Relaxed structures: I4/mmm SrO2(001) on Fd-3m ZnAl2S4(100)

4 cells of SrO2(001) on 1 of ZnAl2S4(100), with [010] along [011]; the film is strained by −0.1% and −0.1% in the plane and +0.3% along its normal. The learned potential PET-MAD placed the film on the substrate, for up to three pairs of terminations. DFT then relaxed up to 6 Å on each side of the interface, with the rest of the substrate held and the rest of the film rigid, and the same atoms of each slab alone.

The interface (16 Al, 48 O, 32 S, 24 Sr and 8 Zn atoms), relaxed in r2SCAN+rVV10:
128
Lattice="7.0583 0 0 0 7.0583 0 0 0 56" pbc="T T F"
S 6.508 1.681 7.485
S 4.134 5.443 7.926
Al 5.408 0.062 8.363
Zn 6.99 2.797 9.341
S 1.976 0.064 10.18
Al 3.59 5.366 10.185
S 1.865 3.522 10.429
S 5.212 0.098 10.614
S 5.11 3.474 10.574
Al 3.441 1.74 10.776
Zn 0.277 0.055 11.717
S 3.499 5.2 12.791
Al 1.733 3.616 12.948
S 3.484 1.966 13.031
Al 5.269 3.596 12.953
S 7.054 5.215 13.037
S 0.013 1.943 13.054
Zn 3.529 0 14.209
S 1.635 3.529 15.364
S 5.423 3.529 15.364
S 1.635 0 15.548
S 5.423 0 15.548
Al 0 1.765 15.456
Al 0 5.294 15.456
Zn 3.529 3.529 16.704
S 0 1.635 17.86
S 0 5.423 17.86
Al 1.765 0 17.952
Al 5.294 0 17.952
S 3.529 1.635 18.044
S 3.529 5.423 18.044
Zn 0 3.529 19.2
S 1.894 0 20.355
S 5.164 0 20.355
Al 3.529 1.765 20.447
Al 3.529 5.294 20.447
S 1.894 3.529 20.539
S 5.164 3.529 20.539
Zn 0 0 21.695
S 3.529 1.929 22.862
S 7.035 1.941 22.903
Al 1.748 3.586 22.947
S 3.52 5.21 22.886
Al 5.267 3.594 22.967
S 7.036 5.205 23.104
Zn 3.665 0.052 24.245
Al 7.013 1.69 25.165
S 1.558 3.499 25.318
S 5.422 3.506 25.443
S 1.677 0.075 25.565
Al 0.002 5.401 25.638
S 5.457 0.08 25.688
Zn 3.459 2.845 26.412
S 0.332 5.374 27.924
Al 1.819 6.999 28.038
S 3.025 1.761 28.276
O 2.04 6.49 29.829
O 5.619 0.17 30.398
O 5.599 3.662 30.404
O 2.091 3.555 30.494
Sr 0.246 5.377 31.031
O 2.124 0.217 31.104
Sr 0.276 1.964 31.144
Sr 3.917 1.952 31.112
Sr 3.865 5.389 31.132
O 5.623 0.128 31.894
O 5.596 3.655 31.904
O 2.032 3.784 31.967
O 0.352 1.843 33.683
O 3.776 1.847 33.682
O 0.328 5.474 33.682
O 3.801 5.478 33.685
Sr 5.597 0.132 34.386
Sr 2.064 3.663 34.4
Sr 5.597 3.669 34.422
Sr 2.063 0.119 34.554
O 0.301 1.896 35.172
O 3.83 1.896 35.172
O 0.301 5.425 35.172
O 3.83 5.425 35.172
O 2.066 0.131 37.004
O 5.595 0.131 37.004
O 2.066 3.66 37.004
O 5.595 3.66 37.004
Sr 0.301 1.896 37.754
Sr 3.83 1.896 37.754
Sr 0.301 5.425 37.754
Sr 3.83 5.425 37.754
O 2.066 0.131 38.503
O 5.595 0.131 38.503
O 2.066 3.66 38.503
O 5.595 3.66 38.503
O 0.301 1.896 40.336
O 3.83 1.896 40.336
O 0.301 5.425 40.336
O 3.83 5.425 40.336
Sr 2.066 0.131 41.085
Sr 5.595 0.131 41.085
Sr 2.066 3.66 41.085
Sr 5.595 3.66 41.085
O 0.301 1.896 41.835
O 3.83 1.896 41.835
O 0.301 5.425 41.835
O 3.83 5.425 41.835
O 2.066 0.131 43.667
O 5.595 0.131 43.667
O 2.066 3.66 43.667
O 5.595 3.66 43.667
Sr 0.295 1.896 44.406
Sr 3.824 1.896 44.406
Sr 0.295 5.425 44.406
Sr 3.824 5.425 44.406
O 2.056 0.135 45.158
O 5.585 0.135 45.158
O 2.056 3.664 45.158
O 5.585 3.664 45.158
O 0.299 1.89 47.002
O 3.828 1.89 47.002
O 0.299 5.419 47.002
O 3.828 5.419 47.002
Sr 2.062 0.124 47.713
Sr 5.591 0.124 47.713
Sr 2.062 3.653 47.713
Sr 5.591 3.653 47.713
O 0.297 1.888 48.51
O 3.826 1.888 48.51
O 0.297 5.417 48.51
O 3.826 5.417 48.51

The strained slab of I4/mmm SrO2(001) alone (48 O and 24 Sr atoms), relaxed in r2SCAN+rVV10:
72
Lattice="7.0583 0 0 0 7.0583 0 0 0 32" pbc="T T F"
O 2.037 0.134 6.928
O 5.566 0.134 6.928
O 2.037 3.663 6.928
O 5.566 3.663 6.928
Sr 0.273 1.898 7.728
Sr 3.802 1.898 7.728
Sr 0.273 5.427 7.728
Sr 3.802 5.427 7.728
O 2.037 0.134 8.431
O 5.566 0.134 8.431
O 2.037 3.663 8.431
O 5.566 3.663 8.431
O 0.271 1.904 10.267
O 3.8 1.904 10.267
O 0.271 5.433 10.267
O 3.8 5.433 10.267
Sr 2.037 0.138 11.005
Sr 5.566 0.138 11.005
Sr 2.037 3.667 11.005
Sr 5.566 3.667 11.005
O 0.274 1.902 11.753
O 3.803 1.902 11.753
O 0.274 5.431 11.753
O 3.803 5.431 11.753
O 2.039 0.138 13.585
O 5.568 0.138 13.585
O 2.039 3.667 13.585
O 5.568 3.667 13.585
Sr 0.274 1.902 14.335
Sr 3.803 1.902 14.335
Sr 0.274 5.431 14.335
Sr 3.803 5.431 14.335
O 2.039 0.138 15.085
O 5.568 0.138 15.085
O 2.039 3.667 15.085
O 5.568 3.667 15.085
O 0.274 1.902 16.917
O 3.803 1.902 16.917
O 0.274 5.431 16.917
O 3.803 5.431 16.917
Sr 2.039 0.138 17.667
Sr 5.568 0.138 17.667
Sr 2.039 3.667 17.667
Sr 5.568 3.667 17.667
O 0.274 1.902 18.417
O 3.803 1.902 18.417
O 0.274 5.431 18.417
O 3.803 5.431 18.417
O 2.039 0.138 20.249
O 5.568 0.138 20.249
O 2.039 3.667 20.249
O 5.568 3.667 20.249
Sr 0.268 1.902 20.988
Sr 3.797 1.902 20.988
Sr 0.268 5.431 20.988
Sr 3.797 5.431 20.988
O 2.029 0.142 21.74
O 5.558 0.142 21.74
O 2.029 3.671 21.74
O 5.558 3.671 21.74
O 0.272 1.896 23.584
O 3.801 1.896 23.584
O 0.272 5.425 23.584
O 3.801 5.425 23.584
Sr 2.035 0.13 24.294
Sr 5.564 0.13 24.294
Sr 2.035 3.659 24.294
Sr 5.564 3.659 24.294
O 0.27 1.894 25.092
O 3.799 1.894 25.092
O 0.27 5.424 25.092
O 3.799 5.424 25.092
